Relaxed point defects in Tl4SrTe3 (I4/mcm)

Each is one defect in a periodic cell, named by the atoms that it adds and removes. Nearby atoms may have rearranged, and its site needn't be the most stable one. Unless it was free, the lattice is the bulk crystal's, which may come from another functional.

Te in place of one Sr atom (Sr7Te25Tl32, charge -4), loosely relaxed in r2SCAN+rVV10:
64
Lattice="-8.9465 -8.9465 0 8.9465 -8.9465 0 0 0 13.2225" pbc="T T T"
Te -1.48 -12.031 0.039
Te -2.932 -7.591 0.023
Te 1.416 -6.054 0.043
Sr -4.516 -4.577 0.076
Sr 4.348 -4.469 0.054
Te -1.569 -3.606 0.254
Te -0.154 -0.279 0.295
Tl -1.026 -15.255 1.735
Tl -6.445 -7.931 1.8
Tl 6.268 -9.99 1.904
Tl 1.244 -12.245 2.016
Tl 0.984 -2.594 2.007
Tl -3.165 -10.247 2.135
Tl 3.141 -7.814 2.066
Tl -1.274 -6.037 2.273
Te 0.084 -9.147 3.223
Te 4.507 -4.505 3.345
Te 4.391 -13.454 3.379
Te -0.057 -17.798 3.852
Tl -1.282 -12.184 4.343
Tl 3.325 -10.38 4.306
Tl 1.509 -5.426 4.291
Tl -3.477 -7.554 4.397
Tl -1.541 -3.266 4.4
Tl -5.838 -10.264 4.46
Tl 5.735 -7.663 4.545
Tl 1.196 -14.774 4.571
Te -2.952 -10.394 6.518
Sr -0.007 -8.802 6.475
Sr -4.411 -13.363 6.619
Te 1.44 -11.803 6.557
Te -5.976 -7.547 6.645
Te -1.608 -5.908 6.565
Te 1.508 -3.033 6.611
Te -1.488 -14.904 6.718
Sr 4.304 -13.459 6.67
Te 5.859 -10.5 6.651
Te 2.956 -7.352 6.654
Sr -0.125 -0.151 6.898
Tl 1.269 -14.687 8.722
Tl -1.246 -12.061 8.693
Tl 3.148 -10.104 8.694
Tl -5.733 -10.3 8.804
Tl -3.154 -7.669 8.783
Tl -1.522 -3.433 8.795
Tl 5.63 -7.524 8.857
Tl 1.382 -5.574 8.91
Te -0.004 -8.845 9.795
Te 0.322 -17.521 9.895
Te -4.413 -4.532 9.939
Te 4.439 -4.505 9.908
Tl 1.524 -12.093 10.933
Tl -1.311 -14.715 11.081
Tl -3.071 -10.325 11.101
Tl -5.704 -7.705 11.119
Tl 3.084 -7.683 11.122
Tl -1.22 -5.85 11.206
Tl 6.563 -9.998 11.323
Tl 0.913 -2.571 11.419
Te 1.481 -14.651 12.869
Te 5.602 -7.373 12.997
Te -5.579 -10.42 13.127
Sr 0.017 -9.075 13.129
Te 3.033 -10.461 13.217

Te in place of one Sr atom (Sr7Te25Tl32, charge -1, atomic moments summing to 0.6 μB), relaxed in r2SCAN+rVV10:
64
Lattice="-8.9465 -8.9465 0 8.9465 -8.9465 0 0 0 13.2225" pbc="T T T"
Te -1.403 -11.896 0.001
Te 1.508 -5.866 0.03
Te 3.022 -10.421 0.112
Sr 4.35 -13.525 0.311
Sr -4.378 -13.39 0.25
Te -1.605 -3.33 0.654
Tl -1.12 -15.051 2.021
Tl -6.093 -7.989 2.005
Tl 1.092 -12.076 2.1
Tl -3.035 -10.051 2.093
Tl 5.961 -9.855 2.123
Tl 3.095 -7.701 2.109
Tl 1.247 -2.882 2.13
Tl -1.278 -6.108 2.369
Te 0.067 -9.06 3.091
Te -0.017 -0.03 3.089
Te -4.432 -13.372 3.521
Te 4.476 -13.408 3.587
Tl -1.43 -12.258 4.426
Tl 3.354 -10.355 4.381
Tl 1.475 -5.468 4.443
Tl -1.445 -3.223 4.449
Tl 1.457 -14.552 4.461
Tl -5.547 -10.381 4.494
Tl -3.472 -7.488 4.532
Tl 5.645 -7.475 4.546
Sr 0.006 -17.872 6.316
Sr -0.043 -8.903 6.334
Te -1.446 -14.845 6.639
Te 1.497 -11.876 6.552
Te -2.978 -10.416 6.619
Te 5.936 -10.344 6.645
Te 2.961 -7.41 6.607
Te -1.501 -5.929 6.617
Te 1.535 -2.962 6.584
Te -5.951 -7.427 6.681
Sr -4.456 -13.394 6.858
Sr 4.494 -13.334 6.904
Tl 1.253 -14.582 8.699
Tl -5.807 -10.062 8.69
Tl 2.945 -9.954 8.657
Tl 1.028 -5.909 8.705
Tl -1.195 -12.034 8.783
Tl 5.944 -7.676 8.775
Tl -1.138 -3.023 8.786
Tl -3.047 -7.643 8.875
Te 0.156 -17.606 9.593
Te -0.049 -8.861 9.703
Te -4.212 -13.454 10.1
Te -4.383 -4.449 10.184
Tl 1.719 -3.458 10.938
Tl 5.269 -10.302 11.005
Tl 3.304 -7.342 11.053
Tl -1.196 -14.812 11.212
Tl 1.457 -12.24 11.181
Tl -3.25 -10.32 11.155
Tl -5.821 -7.663 11.161
Tl -1.344 -5.441 11.335
Te -0.69 -1.407 11.878
Sr 0.063 -8.894 12.981
Te -5.893 -10.459 13.124
Te 1.432 -14.924 13.197
Te -2.943 -7.483 13.203
Te 5.84 -7.458 13.159

Te in place of one Sr atom (Sr7Te25Tl32, charge -3, atomic moments summing to 0.6 μB), loosely relaxed in r2SCAN+rVV10:
64
Lattice="-8.9465 -8.9465 0 8.9465 -8.9465 0 0 0 13.2225" pbc="T T T"
Te -1.483 -11.997 0.034
Te 1.402 -5.998 0.033
Te -1.51 -3.394 0.009
Sr -4.467 -4.536 0.126
Sr 4.38 -4.444 0.135
Te 8.85 -8.93 0.642
Tl -1.059 -15.112 1.808
Tl -6.319 -7.88 1.836
Tl 6.134 -10.009 1.889
Tl 1.039 -2.656 1.932
Tl 1.231 -12.14 2.035
Tl -3.178 -10.161 2.078
Tl 3.065 -7.796 2.099
Tl -1.216 -5.954 2.158
Te -0.019 -9.098 3.148
Te -4.462 -13.409 3.419
Te 4.456 -13.417 3.419
Te 8.888 -8.921 3.833
Tl -1.373 -12.25 4.327
Tl 1.486 -5.445 4.341
Tl 3.337 -10.389 4.35
Tl -3.424 -7.54 4.415
Tl -1.444 -3.228 4.434
Tl 1.288 -14.696 4.546
Tl -5.754 -10.32 4.466
Tl 5.771 -7.652 4.526
Sr -0.022 -8.876 6.399
Te -2.974 -10.44 6.549
Te 1.466 -11.866 6.582
Te 5.917 -10.453 6.646
Te 2.948 -7.415 6.59
Te -1.557 -5.928 6.581
Te 1.53 -3.041 6.619
Te -1.446 -14.938 6.713
Sr -4.411 -13.434 6.708
Sr 4.373 -13.428 6.723
Te -5.985 -7.503 6.673
Sr -0.018 -0.12 6.949
Tl -1.196 -12.041 8.735
Tl 3.099 -10.044 8.708
Tl 1.227 -14.795 8.822
Tl -5.682 -10.318 8.788
Tl -3.157 -7.699 8.769
Tl 5.731 -7.604 8.841
Tl 1.253 -5.766 8.782
Tl -1.447 -3.361 8.764
Te -0.027 -8.891 9.714
Te -4.382 -4.505 9.975
Te 4.417 -4.498 9.971
Te 0.094 -17.794 10.099
Tl 1.617 -12.137 10.921
Tl -1.342 -14.731 11.146
Tl -3.122 -10.359 11.084
Tl -5.799 -7.714 11.098
Tl 3.128 -7.542 11.089
Tl -1.307 -5.844 11.135
Tl 6.135 -10.121 11.238
Tl 1.13 -2.968 11.187
Te 1.522 -14.598 12.898
Te -5.689 -10.427 13.042
Sr 0.017 -9.039 13.033
Te 5.572 -7.376 13.041
Te 3.022 -10.428 13.221
Te -2.963 -7.558 13.207

Te in place of one Tl atom (Sr8Te25Tl31, charge +1), relaxed in r2SCAN+rVV10:
64
Lattice="-8.9465 -8.9465 0 8.9465 -8.9465 0 0 0 13.2225" pbc="T T T"
Te -5.947 -10.468 0.013
Te -3.018 -7.49 0.018
Te 5.925 -7.538 0.01
Sr 0.004 -0.035 0.214
Te 2.931 -10.535 0.265
Sr -0.087 -9.001 0.278
Tl -1.299 -14.456 2.014
Tl -1.266 -5.622 2.004
Tl -3.366 -10.476 2.122
Tl -5.721 -7.649 2.069
Tl 5.769 -10.29 2.175
Tl 3.261 -7.478 2.171
Tl 1.441 -3.295 2.155
Te 2.053 -12.046 2.477
Te 4.391 -13.472 3.033
Te 4.453 -4.473 3.079
Te 0.06 -8.869 3.537
Te -0.014 -0.045 3.491
Tl 1.066 -14.901 4.441
Tl -1.062 -11.908 4.397
Tl -2.962 -7.874 4.393
Tl -5.885 -10.122 4.481
Tl 5.945 -7.738 4.467
Tl -1.122 -3.039 4.514
Tl 1.161 -5.839 4.571
Tl 3.146 -9.857 4.654
Sr -4.476 -13.372 6.343
Sr 4.446 -13.404 6.382
Te -2.967 -10.405 6.544
Te -1.495 -14.868 6.608
Te 1.463 -11.932 6.554
Te 5.966 -10.427 6.641
Te -5.966 -7.466 6.556
Te -1.53 -5.946 6.602
Te 1.446 -2.968 6.596
Sr 8.924 -8.937 6.842
Te 2.955 -7.349 6.754
Sr 0.002 -8.926 6.9
Tl 1.379 -14.617 8.681
Tl -1.48 -12.298 8.734
Tl 3.271 -10.373 8.745
Tl -5.668 -10.336 8.714
Tl -3.39 -7.522 8.692
Tl 5.63 -7.481 8.714
Tl 1.355 -5.523 8.75
Tl -1.511 -3.386 8.769
Te 4.376 -13.463 9.68
Te 4.411 -4.498 9.705
Te 0.011 -0.023 10.103
Te 0.082 -8.982 10.177
Tl 5.982 -10.013 11.03
Tl 3.065 -7.668 11.021
Tl -1.181 -6.023 11.033
Tl -1.151 -14.929 11.079
Tl 1.13 -12.114 11.13
Tl -3.031 -10.055 11.068
Tl -5.904 -7.81 11.091
Tl 1.138 -3.077 11.117
Sr -4.493 -4.54 12.897
Sr 4.458 -4.514 12.969
Te 1.47 -14.982 13.141
Te -1.52 -11.974 13.173
Te 1.417 -5.993 13.21
Te -1.543 -3 13.21

Sr in place of one Te atom (Sr9Te23Tl32, charge +2), relaxed in r2SCAN+rVV10:
64
Lattice="-8.9465 -8.9465 0 8.9465 -8.9465 0 0 0 13.2225" pbc="T T T"
Te 1.507 -14.795 0.007
Te 3.101 -10.417 0.038
Sr -4.365 -4.457 0.117
Te -1.382 -2.819 0.249
Te -6.243 -10.322 0.419
Tl -3.08 -10.112 2.023
Tl -1.233 -5.877 2.041
Tl -1.212 -14.778 2.101
Tl 3.174 -7.611 2.133
Tl 1.344 -12.052 2.221
Tl 5.62 -10.162 2.181
Tl -5.808 -7.523 2.174
Tl 1.709 -4.011 2.295
Sr 0.348 -1.249 3.006
Te -4.326 -13.413 3.261
Te -0.032 -8.909 3.285
Te 4.39 -13.352 3.413
Tl -1.324 -12.072 4.393
Tl -5.387 -10.276 4.438
Tl 1.229 -14.728 4.495
Tl 5.878 -7.628 4.453
Tl -3.235 -7.516 4.493
Tl -1.649 -3.538 4.452
Tl 3.138 -10.15 4.578
Tl 1.119 -6 4.7
Te 1.387 -2.813 6.269
Te 5.976 -10.365 6.479
Sr -0.016 -17.699 6.615
Te -1.517 -14.776 6.627
Te 1.401 -11.941 6.597
Te -3.077 -10.432 6.593
Sr -0.105 -8.972 6.614
Te -5.942 -7.415 6.619
Sr 4.354 -4.491 6.582
Te -1.528 -5.892 6.668
Sr 4.383 -13.321 6.763
Te 2.938 -7.515 6.759
Tl -1.186 -3.058 8.609
Tl -1.324 -12.144 8.69
Tl -5.867 -10.252 8.677
Tl 5.803 -7.683 8.693
Tl -3.316 -7.642 8.728
Tl 1.304 -14.727 8.804
Tl 2.972 -10.146 8.785
Tl 1.275 -5.739 8.845
Te 0.007 -17.848 9.756
Te -0.046 -8.777 9.901
Te 4.434 -4.474 9.887
Te -4.448 -4.532 10.042
Tl -1.459 -14.555 11.019
Tl -2.984 -10.145 11.009
Tl 3.357 -7.597 11.049
Tl -1.332 -5.695 11.045
Tl 1.429 -12.207 11.116
Tl 5.729 -10.37 11.095
Tl -5.706 -7.649 11.205
Tl 1.234 -3.08 11.265
Sr -0.136 -17.629 12.847
Sr -4.446 -13.232 13.147
Te 1.513 -5.943 13.113
Te -1.42 -11.936 13.202
Sr 0.105 -8.974 13.18
Te -2.978 -7.513 13.155
Te 5.86 -7.359 13.193

Sr in place of one Te atom (Sr9Te23Tl32, charge +4), loosely relaxed in r2SCAN+rVV10:
64
Lattice="-8.9465 -8.9465 0 8.9465 -8.9465 0 0 0 13.2225" pbc="T T T"
Te 1.533 -14.908 0.041
Te 1.473 -5.88 0
Te -1.442 -12.009 0.05
Te -5.729 -10.61 0.058
Sr 4.633 -4.761 0.109
Te -1.466 -2.793 0.369
Te 6.38 -7.697 0.502
Tl 2.982 -7.77 2.049
Tl -5.537 -7.645 2.032
Tl -1.289 -5.869 1.976
Tl 4.78 -10.64 2.149
Tl -3.125 -10.283 2.099
Tl -1.136 -14.419 2.236
Tl 1.18 -11.882 2.213
Tl 1.547 -3.339 2.186
Sr 7.604 -9.628 2.992
Te 0.028 -8.91 3.262
Te -4.472 -4.61 3.338
Te -4.438 -13.317 3.403
Tl 5.415 -7.282 4.419
Tl -1.29 -3.753 4.448
Tl 1.541 -14.534 4.457
Tl -5.537 -10.251 4.522
Tl -3.099 -7.705 4.518
Tl 1.385 -5.836 4.488
Tl -1.355 -12.055 4.592
Tl 3.043 -10.085 4.732
Te 6.215 -10.311 6.08
Te -1.547 -14.841 6.544
Te 1.417 -2.858 6.466
Te 1.487 -12.016 6.641
Sr -0.031 -9.002 6.604
Te -1.455 -5.971 6.63
Sr 0.134 -17.68 6.659
Sr 4.573 -13.288 6.68
Te -3.045 -10.409 6.713
Te 3.003 -7.478 6.68
Te -5.843 -7.39 6.66
Sr 4.371 -4.408 6.77
Tl 5.751 -7.755 8.61
Tl 1.121 -5.693 8.634
Tl -1.256 -2.95 8.62
Tl 1.261 -14.678 8.664
Tl -5.885 -10.075 8.718
Tl -1.38 -12.256 8.795
Tl 3.058 -10.277 8.898
Tl -3.077 -7.66 8.855
Te 8.818 -8.905 9.764
Te 0.058 -8.749 9.875
Te 4.473 -13.381 9.95
Te 4.565 -4.63 10.037
Tl -5.671 -7.389 10.949
Tl 3.051 -7.598 10.962
Tl 1.255 -12.362 11.11
Tl -3.263 -10.425 11.063
Tl -1.297 -5.521 11.097
Tl 1.646 -3.365 11.05
Tl -1.255 -14.884 11.211
Tl 5.818 -10.039 11.346
Sr -8.532 -9.049 12.803
Te 2.845 -10.425 13.073
Sr -0.135 -8.924 13.128
Te -3.082 -7.455 13.051
Sr -4.439 -4.452 13.194

Sr in place of one Te atom (Sr9Te23Tl32, charge +3, atomic moments summing to 0.3 μB), loosely relaxed in r2SCAN+rVV10:
64
Lattice="-8.9465 -8.9465 0 8.9465 -8.9465 0 0 0 13.2225" pbc="T T T"
Te 1.516 -14.925 0.001
Te -1.434 -12.035 0.087
Te -5.782 -10.555 0.067
Sr -4.437 -4.523 0.062
Sr 4.601 -4.689 0.185
Te 6.268 -7.654 0.329
Te -1.474 -2.792 0.366
Tl -1.222 -5.946 2.003
Tl -3.111 -10.225 2.119
Tl 3.026 -7.784 2.057
Tl -5.713 -7.738 2.056
Tl -1.038 -14.576 2.155
Tl 4.856 -10.696 2.236
Tl 1.458 -3.269 2.18
Tl 1.194 -11.925 2.281
Sr 7.629 -9.411 2.914
Te 0.038 -8.925 3.213
Te -4.512 -4.608 3.399
Te -4.469 -13.281 3.464
Tl 5.442 -7.22 4.439
Tl -1.379 -3.686 4.369
Tl 1.474 -14.636 4.524
Tl -1.409 -12.127 4.534
Tl -5.642 -10.245 4.513
Tl -3.172 -7.649 4.522
Tl 1.385 -5.733 4.512
Tl 3.048 -10.063 4.743
Te 6.21 -10.276 6.079
Sr -0.052 -8.968 6.526
Sr -8.733 -8.762 6.478
Te 1.455 -2.914 6.544
Te -1.517 -14.838 6.581
Te 1.467 -11.985 6.636
Te -1.456 -5.937 6.623
Sr 4.56 -13.249 6.748
Te -3.037 -10.396 6.681
Te 2.999 -7.452 6.671
Te -5.79 -7.371 6.735
Sr -4.532 -13.346 6.834
Tl 5.809 -7.851 8.574
Tl -1.209 -2.924 8.589
Tl 1.213 -14.71 8.685
Tl -5.864 -10.096 8.747
Tl 1.119 -5.748 8.692
Tl -1.296 -12.118 8.776
Tl 3.016 -10.196 8.837
Tl -3.013 -7.7 8.845
Te 8.868 -8.881 9.642
Te 0.102 -8.824 9.821
Te 4.502 -13.376 10.024
Te 4.528 -4.611 10.101
Tl -5.619 -7.391 10.938
Tl 3.181 -7.604 11.033
Tl -1.355 -14.8 11.125
Tl 1.313 -12.37 11.109
Tl -3.255 -10.434 11.112
Tl -1.335 -5.518 11.106
Tl 1.606 -3.38 11.084
Tl 5.769 -10.19 11.277
Sr -8.614 -9.029 12.728
Te 2.894 -10.476 13.141
Sr -0.079 -8.976 13.084
Te -3.026 -7.488 13.074
Te 1.474 -5.919 13.212

Tl in place of one Te atom (Sr8Te23Tl33, charge +1), relaxed in r2SCAN+rVV10:
64
Lattice="-8.9465 -8.9465 0 8.9465 -8.9465 0 0 0 13.2225" pbc="T T T"
Te -1.43 -11.983 0.015
Te 3.052 -10.446 0.031
Te 1.505 -5.9 0.049
Sr -4.437 -4.515 0.032
Te 6.039 -7.529 0.061
Te -1.45 -2.954 0.086
Tl -1.34 -14.597 2.101
Tl 5.586 -10.353 2.116
Tl -3.144 -10.221 2.067
Tl -5.944 -7.839 2.061
Tl -1.255 -5.703 2.115
Tl 1.43 -3.09 2.139
Tl 1.318 -12.063 2.167
Tl 3.168 -7.62 2.246
Tl -0.006 -17.787 3.294
Te -4.449 -13.389 3.271
Te 4.445 -13.388 3.347
Te -0.005 -8.957 3.298
Tl -1.333 -12.075 4.448
Tl -3.181 -7.614 4.369
Tl 1.349 -14.596 4.504
Tl -5.583 -10.355 4.491
Tl 3.15 -10.225 4.542
Tl 5.94 -7.832 4.542
Tl 1.257 -5.691 4.493
Tl -1.435 -3.098 4.467
Te 1.448 -2.951 6.52
Te 1.426 -11.982 6.591
Te -3.056 -10.445 6.581
Sr -0.058 -8.951 6.598
Te -6.036 -7.524 6.554
Te 2.946 -7.482 6.608
Te -1.508 -5.9 6.557
Sr 4.431 -4.513 6.589
Te -1.507 -14.868 6.673
Sr 4.413 -13.455 6.655
Te 5.854 -10.441 6.662
Sr 8.823 -8.963 6.737
Tl 1.245 -14.774 8.708
Tl -5.822 -10.182 8.72
Tl 3.113 -10.166 8.725
Tl -3.128 -7.625 8.716
Tl 1.23 -5.782 8.686
Tl -1.354 -3.248 8.749
Tl -1.416 -12.213 8.783
Tl 5.68 -7.542 8.794
Te -0.007 -17.821 9.906
Te -0.001 -8.853 9.909
Te -4.415 -4.534 9.941
Te 4.416 -4.538 9.905
Tl 1.42 -12.218 11.046
Tl -5.677 -7.53 11.032
Tl -1.255 -14.774 11.123
Tl -3.122 -10.176 11.101
Tl 5.807 -10.191 11.114
Tl 3.135 -7.621 11.115
Tl -1.245 -5.77 11.141
Tl 1.366 -3.265 11.078
Sr -8.821 -8.971 13.073
Te 1.502 -14.872 13.156
Sr -4.413 -13.461 13.189
Te -5.854 -10.445 13.164
Sr 0.052 -8.952 13.219
Te -2.951 -7.483 13.217

Tl in place of one Te atom (Sr8Te23Tl33, charge +3), relaxed in r2SCAN+rVV10:
64
Lattice="-8.9465 -8.9465 0 8.9465 -8.9465 0 0 0 13.2225" pbc="T T T"
Te 2.986 -10.393 0.003
Te 5.94 -7.455 0.043
Te 1.51 -14.91 0.115
Sr 4.515 -13.322 0.137
Te -1.514 -11.996 0.056
Te -1.45 -2.876 0.052
Te -6.096 -10.346 0.246
Sr 4.418 -4.463 0.26
Tl 1.107 -3.523 2.042
Tl -1.258 -14.659 2.082
Tl -3.09 -10.163 2.141
Tl 5.654 -10.159 2.062
Tl 2.94 -7.782 2.139
Tl -5.328 -7.281 2.148
Tl 1.179 -11.923 2.176
Tl -1.272 -6.017 2.193
Tl -7.614 -9.217 2.804
Te -0.062 -8.955 3.113
Te 4.465 -13.388 3.439
Te 4.469 -4.472 3.535
Tl -1.488 -3.384 4.435
Tl 1.399 -14.474 4.472
Tl -1.416 -12.222 4.512
Tl 3.258 -10.312 4.538
Tl 5.545 -7.487 4.474
Tl -5.455 -10.606 4.582
Tl 1.373 -5.641 4.609
Tl -3.236 -7.683 4.669
Sr 8.904 -8.964 6.313
Sr -0.02 -8.947 6.394
Te 5.922 -10.427 6.527
Te -6.025 -7.481 6.533
Te -1.484 -14.911 6.576
Te 1.457 -11.955 6.581
Te -3.042 -10.447 6.633
Te 2.975 -7.486 6.647
Te -1.479 -5.918 6.63
Te 1.487 -2.983 6.601
Sr 4.44 -13.435 6.823
Sr 4.457 -4.515 6.931
Tl 1.118 -14.85 8.675
Tl -5.936 -10.021 8.713
Tl 5.88 -7.803 8.685
Tl -1.21 -3.052 8.682
Tl -1.156 -12.003 8.77
Tl 2.961 -10.085 8.775
Tl -3.1 -7.721 8.772
Tl 1.124 -5.946 8.816
Te 8.892 -8.929 9.563
Te -0.107 -8.91 9.726
Te -4.475 -4.491 10.085
Te -4.465 -13.388 10.185
Tl -1.504 -14.563 11.07
Tl 1.435 -12.397 11.13
Tl -3.349 -10.337 11.136
Tl 5.629 -10.347 11.059
Tl -5.692 -7.45 11.08
Tl 3.37 -7.47 11.085
Tl -1.427 -5.549 11.094
Tl 1.42 -3.273 11.112
Sr -0.065 -17.802 12.718
Sr -0.034 -8.986 12.984
Te -3.054 -7.452 13.173
Te 1.422 -5.952 13.187

Tl in place of one Te atom (Sr8Te23Tl33, charge -1, atomic moments summing to 0.8 μB), relaxed in r2SCAN+rVV10:
64
Lattice="-8.9465 -8.9465 0 8.9465 -8.9465 0 0 0 13.2225" pbc="T T T"
Te 1.477 -14.939 0.001
Te -1.548 -11.972 0.03
Te -5.971 -10.397 0.015
Sr -0.044 -8.972 0.003
Sr 8.888 -8.951 0.023
Te -1.427 -3.06 0.063
Tl 1.295 -12.038 1.93
Tl 5.563 -10.321 1.961
Tl 3.096 -7.738 2.072
Tl -1.354 -14.658 2.151
Tl -3.214 -10.281 2.177
Tl -5.838 -7.733 2.158
Tl -1.303 -5.797 2.174
Tl 1.295 -3.11 2.177
Te -4.479 -13.387 3.295
Te 4.482 -13.391 3.304
Te -8.906 -8.951 3.322
Te -0.013 -9.01 3.307
Tl 1.378 -14.593 4.423
Tl 3.179 -10.283 4.436
Tl -1.38 -3.047 4.353
Tl -1.172 -12.067 4.452
Tl -5.744 -10.256 4.527
Tl 5.827 -7.774 4.451
Tl -3.173 -7.661 4.516
Tl 1.381 -5.698 4.482
Te -1.464 -14.908 6.629
Sr -4.423 -13.417 6.596
Te 1.503 -11.921 6.597
Te -2.97 -10.402 6.589
Te 5.973 -10.392 6.624
Sr -8.91 -8.925 6.633
Sr 0.018 -8.912 6.615
Te 3.019 -7.467 6.636
Te -5.924 -7.437 6.641
Te -1.461 -5.925 6.616
Sr -4.444 -4.443 6.618
Te 1.484 -3.019 6.592
Tl -1.245 -12.168 8.724
Tl -5.773 -10.231 8.707
Tl -3.2 -7.628 8.707
Tl -1.318 -3.212 8.728
Tl 1.329 -14.633 8.798
Tl 3.121 -10.226 8.825
Tl 5.758 -7.619 8.797
Tl 1.373 -5.811 8.803
Te -4.462 -13.408 9.912
Te -8.9 -8.915 9.94
Te 0.004 -8.94 9.926
Te -4.458 -4.504 9.92
Tl -1.281 -14.729 11.063
Tl -3.156 -10.237 11.05
Tl -5.801 -7.683 11.056
Tl -1.286 -5.827 11.051
Tl 1.261 -3.155 11.103
Tl 5.793 -10.28 11.156
Tl 3.172 -7.66 11.153
Tl 1.261 -12.169 11.3
Tl 3.114 -10.337 13.138
Te -2.991 -7.503 13.208
Te 5.937 -7.442 13.19
Te 1.425 -5.948 13.214
Sr -4.456 -4.548 13.219
Sr 4.411 -4.479 13.213

Tl in place of one Te atom (Sr8Te23Tl33, charge -3), relaxed in r2SCAN+rVV10:
64
Lattice="-8.9465 -8.9465 0 8.9465 -8.9465 0 0 0 13.2225" pbc="T T T"
Te -1.565 -11.948 0.022
Sr -0.024 -8.966 0.014
Sr 8.86 -8.996 0.008
Te 1.383 -5.882 0.043
Sr 4.407 -4.521 0.002
Te -1.409 -3.091 0.075
Tl 1.358 -11.98 1.949
Tl 5.383 -10.406 1.863
Tl 3.023 -7.866 1.975
Tl -1.297 -14.624 2.106
Tl -3.247 -10.247 2.136
Tl -5.796 -7.722 2.141
Tl -1.344 -5.771 2.238
Tl 1.375 -3.104 2.219
Te 4.416 -13.463 3.288
Te -4.44 -13.303 3.319
Te -0.068 -9.012 3.33
Te -8.834 -8.868 3.319
Tl -1.523 -2.776 4.066
Tl 1.366 -14.55 4.447
Tl -1.178 -12.057 4.435
Tl 3.143 -10.266 4.358
Tl 5.808 -7.785 4.365
Tl 1.416 -5.693 4.439
Tl -5.7 -10.223 4.569
Tl -3.148 -7.688 4.552
Te -1.488 -14.92 6.649
Sr -4.427 -13.417 6.618
Te 1.555 -11.895 6.583
Te -2.942 -10.4 6.634
Te 5.997 -10.355 6.62
Sr -8.899 -8.909 6.618
Sr 0.034 -8.893 6.621
Te 3.034 -7.465 6.597
Te -1.421 -5.914 6.595
Sr -4.372 -4.417 6.579
Te 1.488 -3.012 6.573
Te -5.905 -7.41 6.652
Tl -5.778 -10.224 8.696
Tl -3.182 -7.577 8.703
Tl -1.263 -3.152 8.726
Tl 1.303 -14.589 8.75
Tl -1.215 -12.181 8.754
Tl 3.184 -10.156 8.799
Tl 1.499 -5.954 8.944
Tl 5.79 -7.6 8.981
Te -4.416 -13.333 9.92
Te -8.881 -8.917 9.92
Te -0.019 -8.945 9.915
Te -4.453 -4.53 9.875
Tl -3.175 -10.21 11.031
Tl -5.844 -7.689 10.996
Tl -1.278 -5.803 11.041
Tl -1.202 -14.642 11.13
Tl 1.285 -3.204 11.098
Tl 1.412 -12.153 11.216
Tl 5.66 -10.404 11.224
Tl 3.043 -7.838 11.302
Tl 3.04 -10.368 13.13
Te 1.475 -14.976 13.205
Te -5.972 -10.41 13.192
Te -2.966 -7.483 13.191
Te 5.944 -7.454 13.163
Sr -4.477 -4.535 13.187

Tl in place of one Te atom (Sr8Te23Tl33, charge +2, atomic moments summing to 0.4 μB), relaxed in r2SCAN+rVV10:
64
Lattice="-8.9465 -8.9465 0 8.9465 -8.9465 0 0 0 13.2225" pbc="T T T"
Te 3.014 -10.439 0.032
Te -1.462 -2.925 0.044
Te 1.491 -14.919 0.085
Te -1.537 -12 0.053
Te 5.921 -7.44 0.056
Sr -4.423 -4.472 0.176
Te -6.146 -10.318 0.299
Sr 4.361 -4.44 0.264
Tl -1.28 -14.657 2.093
Tl 5.701 -10.207 2.11
Tl -3.086 -10.101 2.11
Tl 2.95 -7.791 2.117
Tl -5.361 -7.356 2.109
Tl -1.276 -6.022 2.137
Tl 1.032 -3.424 2.096
Tl 1.184 -11.975 2.153
Tl -7.779 -9.153 2.898
Te -0.059 -8.977 3.094
Te -4.464 -13.405 3.539
Te 4.457 -13.318 3.48
Tl 1.429 -14.511 4.441
Tl -1.464 -3.344 4.446
Tl -1.389 -12.205 4.505
Tl -5.483 -10.561 4.537
Tl 3.248 -10.317 4.535
Tl 5.537 -7.501 4.478
Tl -3.263 -7.617 4.65
Tl 1.391 -5.646 4.582
Sr -0.036 -0.035 6.318
Sr -0.007 -8.921 6.372
Te 5.926 -10.42 6.545
Te -1.478 -14.923 6.571
Te 1.445 -11.944 6.602
Te -3.027 -10.425 6.613
Te -6.018 -7.47 6.576
Te -1.477 -5.907 6.645
Te 1.499 -2.996 6.611
Te 3.003 -7.479 6.669
Sr 4.438 -13.416 6.835
Sr 4.487 -4.492 6.918
Tl 1.096 -14.846 8.688
Tl -5.915 -10.026 8.71
Tl 5.885 -7.816 8.692
Tl -1.221 -3.065 8.707
Tl -1.151 -11.976 8.773
Tl 2.956 -10.092 8.793
Tl -3.075 -7.715 8.782
Tl 1.171 -5.887 8.801
Te 8.917 -8.933 9.581
Te -0.081 -8.917 9.696
Te -4.465 -4.476 10.104
Te 4.444 -4.456 10.176
Tl -1.531 -14.549 11.075
Tl 1.455 -12.429 11.134
Tl 5.611 -10.354 11.09
Tl -3.316 -10.347 11.094
Tl -5.684 -7.458 11.064
Tl 3.372 -7.488 11.077
Tl -1.366 -5.6 11.062
Tl 1.396 -3.251 11.139
Sr 8.847 -8.867 12.754
Sr 0.011 -9.019 12.956
Te -2.972 -7.495 13.041
Te 1.42 -5.985 13.157
